Relaxed surfaces of Ru2BaCa2O7 (Cmc21)

Miller indices refer to the conventional cell with roughly a = 19.9 Å, b = 5.6 Å, c = 5.5 Å. A slab's termination, or an adsorbate's site, needn't be the most stable one. Unless it was free, the lattice is the bulk crystal's, which may come from another functional.

A (100) slab (4 Ba, 8 Ca, 28 O and 8 Ru atoms, net moment 16 μB), relaxed in r2SCAN:
48
Lattice="5.5513 0 0 0 5.6212 0 0 0 33.5922" pbc="T T F"
O 2.668 1.749 7.893
O 5.444 3.872 7.893
Ca 0.227 1.559 8.212
Ca 3.002 4.062 8.212
O 4.358 0.182 9.5
O 1.582 5.439 9.5
Ru 2.795 1.4 9.793
Ru 0.019 4.221 9.793
O 1.233 2.644 9.977
O 4.008 2.977 9.977
O 2.78 1.208 11.842
O 0.005 4.414 11.842
Ba 5.496 1.424 11.891
Ba 2.721 4.198 11.891
O 1.309 2.743 13.777
O 4.084 2.879 13.777
Ru 2.765 1.398 13.917
Ru 5.54 4.224 13.917
O 4.229 0.077 14.17
O 1.454 5.544 14.17
Ca 0.072 1.538 15.558
Ca 2.848 4.084 15.558
O 2.711 1.707 15.854
O 5.487 3.914 15.854
O 5.487 1.104 17.738
O 2.711 4.517 17.738
Ca 2.848 1.273 18.034
Ca 0.072 4.348 18.034
O 1.454 2.734 19.423
O 4.229 2.887 19.423
Ru 5.54 1.413 19.676
Ru 2.765 4.208 19.676
O 4.084 0.068 19.815
O 1.309 5.553 19.815
Ba 2.721 1.387 21.701
O 0.005 1.603 21.75
O 2.78 4.018 21.75
Ba 5.496 4.234 21.701
O 4.008 0.166 23.615
O 1.233 5.455 23.615
Ru 0.019 1.41 23.799
Ru 2.795 4.211 23.799
O 1.582 2.629 24.093
O 4.358 2.993 24.093
Ca 3.002 1.252 25.38
Ca 0.227 4.37 25.38
O 5.444 1.062 25.699
O 2.668 4.56 25.699

A (001) slab (4 Ba, 8 Ca, 28 O and 8 Ru atoms, net moment 20 μB), relaxed in r2SCAN with the first 20 atoms held:
48
Lattice="5.6212 0 0 2.8106 9.8409 0 0 0 26.7257" pbc="T T F"
Ba 4.198 0 11.932
O 1.707 3.976 11.912
O 4.518 5.865 11.912
O 1.217 0 11.971
Ru 1.4 2.043 11.97
Ru 4.211 7.798 11.97
Ca 4.09 3.68 12.066
Ca 6.901 6.161 12.066
O 2.893 1.9 13.274
O 5.703 7.94 13.274
O 5.715 2.305 13.451
O 2.905 7.536 13.451
Ba 1.423 0 14.708
O 4.404 0 14.747
Ru 4.221 2.043 14.746
O 3.914 3.976 14.687
O 6.724 5.865 14.687
Ru 7.032 7.798 14.746
Ca 1.531 3.68 14.841
Ca 4.341 6.161 14.841
O 5.877 2.274 8.18
O 3.066 7.567 8.18
Ba 1.488 0 8.813
O 4.456 0 9.105
Ru 4.399 2.059 9.252
Ru 7.21 7.782 9.252
O 3.913 3.933 9.358
O 6.724 5.908 9.358
Ca 1.556 3.744 9.49
Ca 4.366 6.097 9.49
O 2.657 1.819 10.352
O 5.468 8.021 10.352
O 5.391 2.259 10.879
O 2.581 7.582 10.879
O 2.758 1.896 15.977
O 5.569 7.944 15.977
O 5.437 2.201 16.311
O 2.626 7.64 16.311
Ca 3.905 3.714 17.333
O 1.575 3.982 17.265
O 4.386 5.859 17.265
Ca 6.715 6.127 17.333
Ru 1.418 2.036 17.617
Ru 4.229 7.805 17.617
O 1.188 0 17.664
Ba 4.12 0 17.709
O 2.885 2.095 18.715
O 5.695 7.746 18.715

A (011) slab (12 Ba, 24 Ca, 84 O and 24 Ru atoms, net moment 64 μB), relaxed in r2SCAN with the first 48 atoms held:
144
Lattice="7.9003 0 0 0 19.6817 0 0 0 26.0992" pbc="T T F"
O 5.078 3.976 11.85
O 5.078 15.706 11.85
O 1.088 0 11.973
O 6.879 1.9 11.987
O 6.879 17.781 11.987
Ru 0.958 2.043 12.1
Ru 4.9 2.043 12.108
Ca 1.11 6.161 12.083
O 7.012 7.536 12.104
O 2.812 7.94 12.102
Ba 0.939 9.841 12.064
Ba 4.864 9.841 12.089
O 2.812 11.741 12.102
O 7.012 12.146 12.104
Ca 1.11 13.521 12.083
Ru 0.958 17.639 12.1
Ru 4.9 17.639 12.108
O 4.771 0 12.237
O 2.927 2.305 12.236
O 2.927 17.377 12.236
O 0.698 3.976 12.274
Ca 4.882 6.161 12.26
Ca 4.882 13.521 12.26
O 0.698 15.706 12.274
O 3.078 5.865 13.825
O 3.078 13.817 13.825
O 6.989 9.841 13.948
Ba 6.84 0 14.039
O 4.879 7.94 13.962
O 4.879 11.741 13.962
Ba 2.865 0 14.064
O 0.812 1.9 14.077
O 5.012 2.305 14.079
Ca 7.011 3.68 14.058
Ru 2.901 7.798 14.083
Ru 6.858 7.798 14.075
Ru 2.901 11.884 14.083
Ru 6.858 11.884 14.075
Ca 7.011 16.002 14.058
O 5.012 17.377 14.079
O 0.812 17.781 14.077
Ca 2.882 3.68 14.235
O 6.598 5.865 14.249
O 0.928 7.536 14.211
O 2.771 9.841 14.212
O 0.928 12.146 14.211
O 6.598 13.817 14.249
Ca 2.882 16.002 14.235
O 5.009 0 7.98
Ru 0.996 2.04 8.008
O 2.977 1.968 8.009
Ru 4.943 2.02 8.025
Ru 0.996 17.642 8.008
O 2.977 17.714 8.009
Ru 4.943 17.662 8.025
O 0.935 0 8.082
O 6.916 2.113 8.137
O 3.058 7.604 8.108
O 6.769 7.858 8.083
Ba 0.909 9.841 8.123
Ba 4.931 9.841 8.098
O 6.769 11.824 8.083
O 3.058 12.078 8.108
O 6.916 17.569 8.137
O 1.095 3.909 8.198
O 1.095 15.772 8.198
O 4.887 3.913 8.412
O 4.887 15.769 8.412
Ca 1.048 6.091 8.496
Ca 5.015 6.141 8.458
Ca 5.015 13.541 8.458
Ca 1.048 13.591 8.496
Ba 2.929 0 9.922
Ba 6.91 0 9.949
O 7.053 5.852 9.876
O 0.965 7.984 9.949
O 3.09 9.841 9.919
O 0.965 11.698 9.949
O 7.053 13.83 9.876
Ca 3.034 3.585 9.963
Ca 3.034 16.097 9.963
Ca 6.837 3.598 10.11
Ru 2.945 7.818 10.072
Ru 6.887 7.797 10.078
O 6.741 9.841 10.143
Ru 2.945 11.864 10.072
Ru 6.887 11.884 10.078
Ca 6.837 16.083 10.11
O 4.833 1.886 10.195
O 1.051 2.146 10.2
O 2.711 5.846 10.209
O 2.711 13.836 10.209
O 1.051 17.536 10.2
O 4.833 17.796 10.195
O 4.912 7.569 10.275
O 4.912 12.113 10.275
O 1.094 4.005 15.95
O 1.094 15.676 15.95
O 2.968 7.677 15.987
O 6.793 7.933 15.996
O 6.793 11.748 15.996
O 2.968 12.004 15.987
O 4.985 0 16.056
O 2.896 1.923 16.055
Ru 0.91 2.021 16.117
Ru 4.883 2.041 16.108
O 6.85 2.218 16.096
Ca 4.972 6.252 16.143
Ca 4.972 13.43 16.143
O 6.85 17.464 16.096
Ru 4.883 17.641 16.108
Ru 0.91 17.661 16.117
O 2.896 17.759 16.055
Ba 0.906 9.841 16.223
Ba 4.836 9.841 16.208
O 0.803 0 16.272
O 4.711 4.004 16.266
Ca 0.875 6.267 16.293
Ca 0.875 13.415 16.293
O 4.711 15.677 16.266
Ca 2.848 3.72 17.706
Ca 2.848 15.962 17.706
Ca 6.746 3.705 17.799
O 6.871 5.923 17.798
O 6.871 13.759 17.798
Ca 6.746 15.977 17.799
Ba 2.924 0 18.002
Ba 6.799 0 18.04
O 2.779 5.925 17.99
O 2.779 13.757 17.99
O 4.874 2.023 18.118
O 0.906 2.24 18.092
O 4.855 7.742 18.142
O 0.892 7.872 18.103
O 2.919 9.841 18.083
O 0.892 11.81 18.103
O 4.855 11.94 18.142
O 0.906 17.441 18.092
O 4.874 17.659 18.118
Ru 2.88 7.805 18.182
Ru 6.82 7.831 18.172
O 6.769 9.841 18.206
Ru 2.88 11.876 18.182
Ru 6.82 11.85 18.172

A (111) slab (6 Ba, 12 Ca, 42 O and 12 Ru atoms, net moment 32 μB), relaxed in r2SCAN with the first 26 atoms held:
72
Lattice="7.9003 0 0 -1.9998 10.0371 0 0 0 27.3935" pbc="T T F"
Ba 2.961 9.85 11.748
Ba -0.964 9.845 11.773
O 3.089 1.669 12.159
O 6.789 2.065 12.241
Ca 4.791 3.417 12.491
Ca 1.019 3.382 12.664
O 0.823 5.606 12.692
O 5.203 5.522 13.108
O -0.978 7.613 13.235
Ru 1 7.45 13.325
Ru 4.943 7.451 13.318
O 2.973 7.168 13.4
O 4.812 9.479 13.595
O 1.129 9.427 13.854
O 1.022 1.303 13.982
Ru 3 1.419 14.129
Ru 6.943 1.42 14.122
O 4.973 1.65 14.307
O 2.823 3.364 14.257
O 7.203 3.281 14.673
Ca 6.79 5.461 14.916
Ca 3.019 5.426 15.089
O 0.889 6.805 15.207
O 5.089 7.202 15.284
Ba -0.939 9.073 15.621
Ba 3.036 9.068 15.645
Ba 4.971 0.735 7.991
O 6.828 2.729 8.337
O 2.962 2.885 8.412
Ca 0.872 4.076 8.875
Ca 4.904 4.198 9.056
O 4.774 6.383 9.109
O 2.931 8.437 9.201
O 1.037 6.304 9.319
Ru 0.934 8.229 9.36
Ru 4.927 8.221 9.372
O -1.018 8.127 9.541
O 2.913 0.198 9.597
O 6.937 0.207 9.794
O 4.927 2.097 10.178
Ru 2.932 2.206 10.195
Ru 6.916 2.228 10.21
O 0.972 2.397 10.437
O 6.757 4.164 10.52
O 3.156 4.088 10.821
Ca 2.833 6.308 10.967
Ca -0.921 6.276 11.131
O 4.795 7.735 11.43
O 1.103 7.991 11.469
O 6.983 0.892 15.986
O 2.973 1.132 16.02
Ca 0.913 2.565 16.385
Ca 5.058 2.512 16.597
O 4.814 4.771 16.606
O 1.254 4.703 16.859
O 3.015 6.779 17.147
O -0.93 6.428 17.159
Ru 1.011 6.629 17.237
Ru 5.024 6.663 17.258
O 1.004 8.645 17.66
O 5.032 8.657 17.853
O 1.063 0.713 18.017
O 5.018 0.44 18.145
Ru 3.01 0.623 18.078
Ru 7.023 0.618 18.096
O 6.927 2.57 18.148
O 3.187 2.477 18.333
Ca 3.029 4.667 18.405
Ca -0.856 4.789 18.685
O 4.911 5.968 19.052
O 1.177 6.086 19.111
Ba 2.971 8.114 19.417
